Relaxed crystal structures

CuBO2 (I-4m2), relaxed in r2SCAN+U:
{"group": "I-4m2", "cell": {"a": 2.519, "c": 10.727}, "sites": [["B", "2a", 0, 0, 0], ["Cu", "2c", 0, 0.5, 0.25], ["O", "4f", 0, 0.5, 0.0755]]}

CuAlO2 (I-4m2), relaxed in r2SCAN+U:
{"group": "I-4m2", "cell": {"a": 2.999, "c": 11.118}, "sites": [["Al", "2a", 0, 0, 0], ["Cu", "2c", 0, 0.5, 0.25], ["O", "4f", 0, 0.5, 0.0839]]}
